Relaxed structures from a DFT study of C on Si's site near the interface of nitrided SiO2 on 4H-SiC(11-20)

They can include metastable forms and reference structures, such as a clean host or a free molecule. Learned potentials proposed many of the starting structures, and made any amorphous part.

A periodic cell (C69H4N12O60Si106), relaxed in HSE06:
251
Lattice="10.6618 0 0 0 10.0772 0 0.2082 1.0451 27.3764" pbc="T T T"
Si 2.62 0.156 0.618
C 2.717 2.132 0.576
Si 0.93 2.891 0.655
C 6.324 9.661 0.73
Si 8.046 0.31 0.765
Si 6.295 2.819 0.809
Si 4.649 5.266 0.811
Si 9.906 5.444 0.753
Si 6.327 7.8 0.765
Si 0.858 7.866 0.836
N 7.87 2.075 0.949
N 6.264 4.581 0.929
N 0.842 4.663 0.877
N 0.995 9.611 0.887
N 4.754 7.009 0.98
N 9.896 7.21 1.107
C 0.027 2.093 2.146
C 8.941 4.628 2.142
C 3.63 9.652 2.131
Si 0.061 0.192 2.207
Si 5.389 0.249 2.211
Si 3.586 2.738 2.208
Si 8.917 2.745 2.191
C 3.594 4.637 2.226
Si 1.824 5.276 2.202
Si 7.218 5.292 2.222
C 1.897 7.155 2.208
C 7.443 7.218 2.191
Si 3.686 7.746 2.21
C 8.984 9.479 2.198
C 5.352 2.132 2.258
C 9.017 7.773 2.261
C 9.751 7.241 3.613
Si 2.728 0.213 3.713
Si 8.083 0.194 3.736
C 2.694 2.115 3.729
Si 0.914 2.744 3.724
C 0.933 4.649 3.745
Si 9.814 5.296 3.702
Si 0.944 7.795 3.726
Si 6.356 7.795 3.733
C 6.294 9.68 3.739
C 8.076 2.113 3.752
Si 6.285 2.754 3.764
C 6.301 4.659 3.762
Si 4.51 5.269 3.763
C 4.556 7.17 3.764
C 0.953 9.681 3.757
Si 0.068 0.233 5.29
Si 5.401 0.234 5.274
C 0.056 2.127 5.278
C 5.387 2.13 5.287
Si 3.605 2.747 5.272
Si 8.947 2.751 5.283
C 3.61 4.638 5.286
C 8.948 4.651 5.261
Si 1.831 5.266 5.277
Si 7.173 5.28 5.294
C 1.834 7.163 5.263
C 7.184 7.172 5.287
Si 3.63 7.792 5.276
Si 8.947 7.803 5.251
C 3.623 9.681 5.263
C 8.953 9.683 5.288
C 2.723 2.128 6.816
C 8.053 2.135 6.822
Si 0.948 2.751 6.813
Si 6.276 2.757 6.819
C 0.95 4.639 6.816
C 6.279 4.646 6.823
Si 4.502 5.273 6.82
Si 9.839 5.272 6.802
C 4.505 7.169 6.819
C 9.848 7.166 6.781
Si 0.96 7.791 6.805
Si 6.283 7.796 6.81
C 0.956 9.68 6.826
C 6.284 9.684 6.811
Si 2.73 10.312 6.809
Si 8.06 10.317 6.816
C 5.386 2.133 8.348
C 8.947 4.644 8.344
Si 1.837 5.272 8.348
C 1.847 7.167 8.337
C 7.179 7.17 8.336
Si 8.955 7.792 8.328
C 8.953 9.681 8.349
Si 5.394 10.317 8.343
C 10.72 2.128 8.35
Si 3.611 2.754 8.357
Si 8.944 2.754 8.357
C 3.613 4.643 8.353
Si 7.172 5.278 8.351
Si 3.621 7.794 8.354
C 3.618 9.684 8.351
Si 0.066 10.312 8.365
C 2.718 2.13 9.901
C 8.05 2.131 9.896
Si 0.939 2.748 9.891
Si 6.273 2.758 9.879
C 0.946 4.638 9.882
C 6.281 4.647 9.886
Si 4.507 5.277 9.883
Si 9.832 5.27 9.883
C 4.52 7.173 9.889
C 9.848 7.166 9.862
Si 0.964 7.79 9.872
Si 6.296 7.796 9.87
C 0.956 9.679 9.912
C 6.287 9.684 9.87
Si 2.731 10.311 9.897
Si 8.065 10.313 9.886
C 5.388 2.143 11.407
C 10.71 2.123 11.424
Si 8.927 2.741 11.446
Si 3.6 2.76 11.442
C 8.931 4.636 11.428
C 3.626 4.652 11.418
Si 1.841 5.263 11.411
Si 7.159 5.282 11.422
C 1.86 7.17 11.392
C 7.188 7.178 11.396
Si 3.64 7.794 11.432
Si 8.974 7.795 11.4
C 3.621 9.691 11.44
C 8.95 9.686 11.425
Si 5.408 10.319 11.4
Si 10.726 10.303 11.464
Si 9.851 5.28 12.936
C 9.9 7.166 12.927
Si 1.006 7.784 12.946
C 6.305 9.689 12.938
C 2.672 2.14 13.021
C 8.027 2.123 13.021
Si 0.896 2.714 12.99
Si 6.257 2.766 12.961
C 0.936 4.619 12.954
C 6.273 4.656 13
Si 4.487 5.285 12.977
C 4.565 7.168 12.997
Si 6.331 7.793 12.952
Si 2.715 10.333 12.985
Si 8.083 10.294 12.992
C 0.96 9.673 13.064
N 5.228 2.137 14.233
N 2.025 7.1 14.206
N 7.338 7.133 14.245
N 10.58 1.999 14.301
N 3.495 4.621 14.286
N 9.022 9.573 14.325
Si 3.649 2.871 14.449
Si 1.887 5.368 14.382
Si 7.251 5.379 14.445
Si 8.948 7.812 14.402
Si 5.356 10.453 14.354
Si 9.001 2.764 14.512
C 9.007 4.667 14.525
Si 3.595 7.818 14.456
C 3.658 9.683 14.459
Si 10.606 10.326 14.554
H 3.149 10.039 15.364
O 6.342 10.116 15.579
O 0.923 5.159 15.699
O 9.655 7.113 15.711
H 8.424 2.27 15.781
O 6.474 4.944 15.794
Si 9.988 5.507 15.893
O 4.166 7.324 15.893
O 3.154 2.527 15.978
O 0.439 9.912 16.082
O 4.158 4.682 17.098
Si 5.737 5.054 17.209
Si 6.371 10.017 17.162
Si 3.334 3.328 17.394
O 9.551 5.091 17.394
Si 4.618 7.595 17.416
O 5.109 9.12 17.608
O 7.739 9.339 17.616
O 5.823 6.568 17.75
Si 0.527 9.979 17.718
O 6.389 1.415 17.767
O 0.419 1.45 18.13
O 1.902 3.586 18.064
O 6.4 4.002 18.232
O 1.932 9.415 18.287
O 4.213 2.518 18.495
O 3.41 7.328 18.453
O 10.053 9.181 18.566
Si 5.818 2.573 18.705
Si 0.945 2.683 19.006
Si 9.864 5.038 18.976
Si 8.507 9.302 19.028
O 0.429 6.038 19.334
O 10.305 3.546 19.407
Si 2.734 8.487 19.351
O 7.893 8.039 19.82
O 8.61 5.508 19.896
O 8.243 10.603 19.967
O 3.94 9.273 20.081
O 6.288 2.338 20.215
O 1.796 2.216 20.291
O 1.785 7.882 20.516
Si 0.652 6.77 20.763
Si 8.427 6.869 20.78
Si 7.179 1.223 20.978
O 9.895 7.389 21.251
Si 4.541 9.777 21.487
O 6.121 10.163 21.469
O 3.723 1.043 21.807
Si 2.345 1.859 21.751
O 1.018 5.696 21.923
O 7.455 6.634 22.041
O 8.012 1.991 22.14
O 1.172 1 22.474
O 2.679 3.171 22.644
O 4.274 8.613 22.577
O 9.66 4.121 22.687
O 6.983 4.247 22.975
Si 8.295 3.294 23.071
Si 10.834 5.147 23.195
Si 6.829 5.827 23.314
O 5.294 6.336 23.575
Si 4.878 7.895 23.888
O 10.196 6.356 24.025
Si 1.005 10.864 24.066
Si 2.337 3.39 24.209
O 6.304 8.573 24.152
O 1.206 4.522 24.256
O 10.114 10.785 24.422
O 1.836 9.578 24.53
O 8.541 2.806 24.603
O 7.692 6.022 24.682
O 1.679 2.05 24.824
O 8.872 8.299 24.967
O 7.542 10.545 25.035
O 3.61 3.757 25.115
Si 9.095 6.708 25.128
Si 8.876 1.352 25.214
O 3.89 8.176 25.157
Si 7.423 8.957 25.214
Si 2.737 9.139 25.793
Si 4.061 3.995 26.645
O 9.525 6.258 26.623
O 3.331 10.429 26.644
O 7.007 8.399 26.663
O 9.177 1.283 26.796
H 0.402 3.631 26.792
O 1.715 8.379 26.807
O 5.608 3.462 26.86
O 4.159 5.619 26.875
H 6.006 11.028 27.201

A periodic cell (C69H4N12O60Si106), relaxed in HSE06:
251
Lattice="10.6618 0 0 0 10.0772 0 0.2082 1.0451 27.3764" pbc="T T T"
Si 2.618 0.156 0.617
C 2.715 2.133 0.575
Si 0.928 2.891 0.654
C 6.322 9.661 0.728
Si 8.044 0.31 0.764
Si 6.292 2.82 0.807
Si 4.647 5.266 0.81
Si 9.904 5.444 0.752
Si 6.325 7.8 0.763
Si 0.855 7.866 0.835
N 7.867 2.075 0.948
N 6.262 4.581 0.928
N 0.84 4.663 0.876
N 0.992 9.611 0.886
N 4.752 7.009 0.979
N 9.893 7.21 1.106
C 0.024 2.093 2.145
C 8.939 4.628 2.141
C 3.628 9.652 2.13
Si 0.059 0.192 2.206
Si 5.386 0.249 2.209
Si 3.584 2.738 2.207
Si 8.915 2.745 2.19
C 3.592 4.637 2.225
Si 1.822 5.276 2.201
Si 7.215 5.292 2.221
C 1.895 7.156 2.207
C 7.441 7.218 2.19
Si 3.683 7.746 2.208
C 8.982 9.479 2.197
C 5.349 2.132 2.256
C 9.014 7.773 2.26
C 9.749 7.242 3.612
Si 2.726 0.214 3.712
Si 8.081 0.194 3.735
C 2.691 2.115 3.728
Si 0.912 2.745 3.723
C 0.93 4.649 3.744
Si 9.811 5.296 3.701
Si 0.942 7.795 3.724
Si 6.353 7.795 3.732
C 6.292 9.68 3.738
C 8.074 2.113 3.75
Si 6.283 2.754 3.763
C 6.298 4.659 3.761
Si 4.507 5.269 3.762
C 4.554 7.17 3.762
C 0.95 9.681 3.756
Si 8.945 7.803 5.249
Si 0.065 0.233 5.288
Si 5.399 0.234 5.272
C 0.054 2.127 5.277
C 5.384 2.13 5.286
Si 3.603 2.747 5.271
Si 8.944 2.751 5.282
C 3.608 4.638 5.285
C 8.945 4.651 5.259
Si 1.829 5.266 5.276
Si 7.171 5.28 5.293
C 1.831 7.163 5.261
C 7.182 7.172 5.286
Si 3.627 7.792 5.275
C 3.62 9.681 5.261
C 8.951 9.683 5.287
C 2.721 2.128 6.814
C 8.051 2.135 6.821
Si 0.946 2.751 6.812
Si 6.273 2.757 6.818
C 0.947 4.639 6.814
C 6.277 4.646 6.822
Si 4.5 5.273 6.818
Si 9.837 5.273 6.8
C 4.503 7.169 6.818
C 9.846 7.166 6.78
Si 0.957 7.791 6.804
Si 6.281 7.796 6.808
C 0.954 9.68 6.824
C 6.281 9.684 6.81
Si 2.728 10.312 6.808
Si 8.058 10.317 6.815
C 5.384 2.133 8.346
C 10.718 2.128 8.349
C 8.944 4.644 8.342
Si 1.835 5.273 8.347
Si 7.17 5.278 8.35
C 1.844 7.167 8.336
C 7.177 7.17 8.334
Si 8.953 7.792 8.326
C 3.615 9.684 8.35
C 8.95 9.681 8.347
Si 5.391 10.317 8.342
Si 3.608 2.754 8.355
Si 8.942 2.755 8.356
C 3.611 4.643 8.351
Si 3.618 7.794 8.352
Si 0.064 10.312 8.363
C 2.716 2.13 9.9
C 8.047 2.131 9.895
Si 0.937 2.748 9.889
Si 6.271 2.759 9.877
C 0.943 4.638 9.881
C 6.279 4.647 9.884
Si 4.504 5.277 9.882
Si 9.83 5.27 9.881
C 4.517 7.173 9.888
C 9.846 7.166 9.86
Si 0.962 7.79 9.871
Si 6.293 7.797 9.869
C 0.953 9.679 9.911
C 6.285 9.684 9.868
Si 2.729 10.312 9.895
Si 8.062 10.314 9.885
C 5.386 2.143 11.406
C 10.708 2.123 11.423
Si 8.925 2.741 11.444
Si 3.597 2.76 11.441
C 8.929 4.636 11.426
C 3.624 4.652 11.416
Si 1.839 5.263 11.409
Si 7.157 5.282 11.421
C 1.858 7.17 11.391
C 7.186 7.178 11.394
Si 3.638 7.794 11.431
Si 8.972 7.795 11.398
C 3.619 9.691 11.438
C 8.947 9.687 11.423
Si 5.405 10.319 11.399
Si 10.724 10.303 11.462
Si 9.849 5.28 12.935
C 9.898 7.166 12.925
Si 1.004 7.785 12.945
C 6.303 9.689 12.937
C 2.67 2.14 13.019
C 8.024 2.123 13.019
Si 0.894 2.715 12.988
Si 6.254 2.766 12.959
C 0.934 4.619 12.952
C 6.271 4.657 12.998
Si 4.485 5.285 12.975
C 4.562 7.168 12.995
Si 6.329 7.793 12.951
Si 2.713 10.333 12.984
Si 8.08 10.295 12.99
C 0.958 9.673 13.063
N 5.225 2.137 14.231
N 2.023 7.1 14.204
N 7.336 7.133 14.243
N 10.578 1.999 14.299
N 3.493 4.621 14.284
N 9.02 9.574 14.323
Si 3.647 2.871 14.447
Si 1.885 5.368 14.38
Si 7.248 5.379 14.443
Si 8.946 7.813 14.401
Si 5.353 10.453 14.353
Si 8.999 2.764 14.511
C 9.005 4.667 14.524
Si 3.593 7.819 14.455
C 3.656 9.684 14.457
Si 10.604 10.327 14.552
H 3.147 10.039 15.362
O 6.34 10.116 15.577
O 0.921 5.16 15.697
O 9.653 7.113 15.71
H 8.422 2.27 15.779
O 6.471 4.945 15.793
Si 9.986 5.507 15.891
O 4.164 7.324 15.891
O 3.152 2.527 15.977
O 0.437 9.912 16.08
O 4.156 4.683 17.096
Si 5.735 5.055 17.207
Si 6.369 10.018 17.16
Si 3.332 3.329 17.392
O 9.548 5.091 17.392
Si 4.616 7.595 17.415
O 5.107 9.121 17.606
O 7.737 9.341 17.615
O 5.821 6.569 17.748
Si 0.525 9.98 17.716
O 6.386 1.417 17.763
O 0.417 1.451 18.127
O 1.9 3.587 18.062
O 6.398 4.003 18.23
O 1.93 9.416 18.286
O 4.21 2.519 18.494
O 3.408 7.329 18.451
O 10.051 9.181 18.564
Si 5.816 2.574 18.703
Si 0.943 2.684 19.004
Si 9.862 5.039 18.975
Si 8.505 9.303 19.026
O 0.427 6.039 19.333
Si 2.732 8.487 19.349
O 10.303 3.546 19.406
O 7.891 8.039 19.818
O 8.607 5.509 19.895
O 8.241 10.604 19.966
O 3.938 9.273 20.079
O 6.286 2.338 20.212
O 1.794 2.215 20.289
O 1.783 7.883 20.514
Si 0.65 6.771 20.762
Si 8.425 6.869 20.778
Si 7.177 1.223 20.977
O 9.893 7.39 21.249
Si 4.539 9.777 21.486
O 6.119 10.164 21.468
Si 2.343 1.86 21.75
O 3.721 1.044 21.805
O 1.015 5.697 21.922
O 7.453 6.635 22.04
O 8.009 1.992 22.139
O 1.17 1 22.473
O 2.676 3.171 22.643
O 4.272 8.615 22.576
O 9.657 4.122 22.685
O 6.98 4.248 22.974
Si 8.293 3.295 23.07
Si 10.832 5.148 23.194
Si 6.827 5.828 23.313
O 5.292 6.337 23.574
Si 4.875 7.895 23.887
O 10.194 6.357 24.024
Si 1.002 10.865 24.065
Si 2.334 3.39 24.207
O 6.302 8.574 24.151
O 1.204 4.523 24.254
O 10.112 10.786 24.421
O 1.833 9.578 24.529
O 8.539 2.807 24.602
O 7.689 6.022 24.681
O 1.677 2.05 24.822
O 8.87 8.3 24.965
O 7.54 10.546 25.034
O 3.608 3.758 25.114
Si 9.093 6.709 25.127
Si 8.873 1.353 25.213
O 3.887 8.176 25.156
Si 7.421 8.958 25.213
Si 2.735 9.139 25.792
Si 4.059 3.995 26.644
O 9.523 6.259 26.622
O 3.328 10.43 26.643
O 7.005 8.399 26.662
O 9.175 1.285 26.794
H 0.399 3.631 26.792
O 1.712 8.379 26.806
O 5.606 3.463 26.858
O 4.157 5.62 26.874
H 6.004 11.028 27.2

A periodic cell (C69H4N12O60Si106, charge -1, net moment 1 μB), relaxed in HSE06:
251
Lattice="10.6618 0 0 0 10.0772 0 0.2082 1.0451 27.3764" pbc="T T T"
Si 2.64 0.154 0.623
C 2.74 2.109 0.593
Si 10.012 5.388 0.626
Si 0.954 2.818 0.662
N 10.147 7.027 0.665
Si 0.948 7.761 0.719
C 6.3 9.675 0.741
Si 8.017 0.323 0.8
Si 6.292 2.842 0.827
Si 4.637 5.276 0.828
Si 6.295 7.816 0.788
N 0.909 4.551 0.866
N 6.258 4.605 0.942
N 1.026 9.561 0.851
N 7.853 2.085 0.968
N 4.734 7.015 1.007
C 10.671 2.051 2.143
C 8.959 4.648 2.099
Si 0.047 0.135 2.167
Si 5.369 0.262 2.228
Si 3.581 2.743 2.219
Si 8.914 2.765 2.19
C 3.593 4.635 2.243
Si 1.818 5.256 2.188
Si 7.235 5.325 2.219
C 1.892 7.135 2.221
Si 3.658 7.741 2.234
C 3.62 9.65 2.152
C 5.344 2.146 2.273
C 7.355 7.274 2.265
C 8.914 9.519 2.261
C 8.694 7.991 2.623
C 9.681 7.285 3.622
Si 2.7 0.215 3.711
C 2.671 2.121 3.736
Si 0.885 2.744 3.711
C 0.903 4.657 3.738
Si 9.783 5.332 3.657
Si 0.896 7.793 3.686
C 0.927 9.676 3.747
Si 8.049 0.248 3.769
C 8.053 2.157 3.771
Si 6.269 2.784 3.774
C 6.291 4.684 3.766
Si 4.495 5.284 3.77
C 4.51 7.181 3.801
Si 6.29 7.821 3.772
C 6.264 9.708 3.766
Si 0.041 0.243 5.277
Si 5.367 0.255 5.283
C 10.694 2.138 5.28
C 5.36 2.151 5.299
Si 3.577 2.761 5.273
Si 8.927 2.784 5.285
C 3.584 4.65 5.293
C 8.932 4.681 5.255
Si 1.798 5.279 5.264
Si 7.154 5.301 5.295
C 1.779 7.174 5.261
C 7.152 7.191 5.31
Si 3.576 7.802 5.284
Si 8.914 7.825 5.268
C 3.589 9.694 5.276
C 8.926 9.706 5.308
Si 8.034 0.261 6.823
C 2.696 2.142 6.824
C 8.029 2.157 6.831
Si 0.922 2.765 6.808
Si 6.251 2.776 6.822
C 0.924 4.653 6.817
C 6.254 4.663 6.83
Si 4.474 5.287 6.819
Si 9.814 5.294 6.795
C 4.47 7.184 6.83
C 9.815 7.186 6.807
Si 0.923 7.804 6.801
Si 6.251 7.813 6.817
C 0.928 9.694 6.827
C 6.255 9.703 6.824
Si 2.7 10.325 6.811
C 8.922 4.66 8.347
Si 1.812 5.287 8.342
C 1.818 7.182 8.342
C 7.15 7.186 8.349
Si 8.926 7.808 8.337
Si 5.367 10.332 8.347
C 5.36 2.148 8.357
C 10.694 2.142 8.355
Si 3.585 2.768 8.357
Si 8.919 2.772 8.358
C 3.588 4.657 8.359
Si 7.147 5.294 8.35
Si 3.591 7.808 8.357
C 3.591 9.699 8.36
C 8.925 9.698 8.361
Si 10.701 10.326 8.361
C 2.694 2.144 9.909
C 8.025 2.146 9.904
Si 0.915 2.762 9.889
Si 6.249 2.773 9.88
C 0.922 4.652 9.884
C 6.257 4.661 9.891
Si 4.483 5.29 9.882
Si 9.808 5.285 9.879
C 4.494 7.187 9.897
C 9.823 7.18 9.874
Si 0.939 7.803 9.871
Si 6.27 7.811 9.875
C 0.931 9.693 9.916
C 6.262 9.699 9.879
Si 2.706 10.325 9.898
Si 8.04 10.329 9.89
C 10.688 2.136 11.428
C 5.365 2.156 11.414
Si 3.577 2.773 11.443
Si 8.905 2.754 11.446
C 8.91 4.649 11.43
C 3.604 4.665 11.422
Si 1.819 5.276 11.407
Si 7.137 5.295 11.42
C 1.837 7.183 11.396
C 7.166 7.191 11.403
Si 3.617 7.807 11.433
Si 8.952 7.808 11.404
C 3.598 9.704 11.446
C 8.927 9.7 11.433
Si 5.385 10.332 11.402
Si 10.704 10.316 11.462
Si 9.833 5.291 12.932
C 9.88 7.178 12.934
Si 0.987 7.796 12.947
C 6.284 9.7 12.942
C 8.005 2.133 13.025
C 2.651 2.151 13.028
Si 0.876 2.726 12.989
Si 6.236 2.777 12.961
C 0.918 4.631 12.954
C 6.253 4.668 12.999
Si 4.468 5.296 12.976
C 4.545 7.179 12.999
Si 6.311 7.804 12.955
Si 2.695 10.344 12.987
Si 8.062 10.305 12.995
C 0.94 9.684 13.065
N 5.21 2.148 14.238
N 2.006 7.111 14.211
N 10.56 2.01 14.304
N 3.478 4.632 14.291
N 7.318 7.144 14.251
N 9.003 9.583 14.333
Si 1.871 5.378 14.379
Si 7.235 5.388 14.437
Si 8.93 7.821 14.408
Si 5.336 10.464 14.354
Si 8.981 2.774 14.511
Si 3.631 2.881 14.451
C 8.99 4.676 14.521
Si 3.578 7.828 14.455
C 3.639 9.694 14.464
Si 10.589 10.337 14.549
H 3.13 10.048 15.369
O 6.329 10.129 15.576
O 0.911 5.165 15.698
O 9.634 7.115 15.719
H 8.407 2.287 15.783
O 6.459 4.941 15.784
Si 9.974 5.508 15.886
O 4.16 7.33 15.889
O 3.149 2.532 15.986
O 0.436 9.921 16.073
O 4.159 4.681 17.112
Si 5.739 5.054 17.203
Si 6.379 10.014 17.155
Si 3.346 3.32 17.405
O 9.55 5.065 17.382
Si 4.624 7.595 17.408
O 5.116 9.12 17.604
O 7.744 9.318 17.594
O 5.832 6.57 17.736
Si 0.535 9.969 17.707
O 6.415 1.407 17.769
O 0.432 1.432 18.146
O 1.922 3.565 18.094
O 6.416 4.003 18.216
O 1.942 9.397 18.262
O 3.425 7.319 18.449
O 4.241 2.509 18.494
O 10.063 9.152 18.538
Si 5.847 2.573 18.7
Si 0.962 2.659 19.031
Si 9.885 5.021 18.96
Si 8.518 9.279 19.004
O 0.449 6.029 19.299
Si 2.744 8.482 19.338
O 10.323 3.533 19.409
O 7.903 8.022 19.803
O 8.63 5.494 19.87
O 8.273 10.593 19.925
O 3.943 9.282 20.057
O 6.341 2.353 20.202
O 1.801 2.181 20.319
O 1.798 7.873 20.498
Si 0.669 6.753 20.736
Si 8.447 6.849 20.76
Si 7.223 1.216 20.949
O 9.916 7.382 21.213
O 6.15 10.165 21.408
Si 4.577 9.766 21.459
O 3.744 1.013 21.815
Si 2.363 1.83 21.783
O 1.033 5.665 21.877
O 7.486 6.58 22.013
O 8.07 1.946 22.115
O 1.199 0.974 22.519
O 4.39 8.574 22.523
O 2.715 3.146 22.657
O 9.716 4.059 22.668
O 7.037 4.19 22.948
Si 8.352 3.239 23.066
Si 0.202 5.122 23.167
Si 6.876 5.771 23.296
O 5.345 6.302 23.543
Si 5.032 7.889 23.838
O 10.19 6.331 23.955
O 6.503 8.484 24.06
Si 1.075 10.842 24.124
Si 2.369 3.396 24.222
O 1.255 4.544 24.23
O 10.196 10.707 24.514
O 8.602 2.73 24.583
O 1.992 9.606 24.558
O 7.724 5.949 24.66
O 1.69 2.074 24.843
O 7.625 10.467 25.044
O 3.639 3.762 25.125
O 8.941 8.186 25.107
O 4.13 8.294 25.118
Si 9.141 6.586 25.15
Si 8.934 1.297 25.257
Si 7.501 8.881 25.25
Si 2.97 9.216 25.791
O 9.564 5.937 26.557
O 3.466 10.559 26.617
Si 4.068 3.993 26.669
O 6.943 8.396 26.673
O 9.171 1.294 26.843
H 0.446 3.53 26.795
O 2.133 8.365 26.84
O 5.62 3.476 26.872
O 4.159 5.619 26.889
H 5.98 11.049 27.216
